Cs2NbO3F (I4mm)

This crystal was derived from Rb2NbO3F (I4mm; itself a constructed crystal) by replacing Rb by Cs.

Method
Structure relaxed by r2SCAN in a DFT program. Also run on that structure: the hybrid HSE06. Relaxed separately: PBEsol and the machine-learned potential SevenNet-0.

Computing times, on virtual CPUs of a shared Intel Xeon server
Method | k-points | One run
r2SCAN | 7×7×7 | 97 s on 1 CPU
PBEsol | 7×7×7 | 75 s on 1 CPU
r2SCAN+D3(BJ)-ATM | 7×7×7 | 64 s on 1 CPU
HSE06 | 4×4×4 | 90 s on 1 CPU
HSEsol | 4×4×4 | 1.9 min on 1 CPU
SevenNet-0 | n/a | under 1 s on 1 CPU
One run is the wall time to compute the 7-atom cell from scratch, at fixed geometry with those k-points, plus any analysis of its bands, orbitals and charges, which differs between methods.

A machine-learned potential finds that this structure, once disturbed, distorts and gains at least 10 meV per atom.

Properties
Property | Method and value
Band gap (eV) | r2SCAN gives 1.99, HSE06 gives 2.89, PBEsol gives 1.60
Formation energy (eV/atom) | r2SCAN gives −2.742, PBEsol gives −2.573, SevenNet-0 gives −2.458
Volume per atom (Å³) | r2SCAN gives 18.54, PBEsol gives 18.18, SevenNet-0 gives 19.71
Harmonic-mean hole mass (m_e) | r2SCAN gives 1.69, PBEsol gives 1.66
Long-wavelength refractive index | r2SCAN gives 1.94, PBEsol gives 2.03
Highest TO phonon at Γ (cm⁻¹) | r2SCAN gives 804, PBEsol gives 790, SevenNet-0 gives 780

In r2SCAN the gap is indirect; the valence edge is mainly O p; the conduction edge is mainly Nb d.

Stability
At 0 K, r2SCAN finds it unstable, with imaginary vibration at the zone centre (down to 175i cm⁻¹).

Structure
The crystal is tetragonal, I4mm (No. 107), with a = 4.048 Å, c = 15.840 Å. Its sites are O 2a (0, 0, 0.4641), 4b (0, 1/2, 0.3374); F 2a (0, 0, 0.2090); Cs 2a (0, 0, 0.0025), 2a (0, 0, 0.6910); Nb 2a (0, 0, 0.3500). Nb has 1 F at 2.23 and 5 O at 1.81 to 2.03 Å.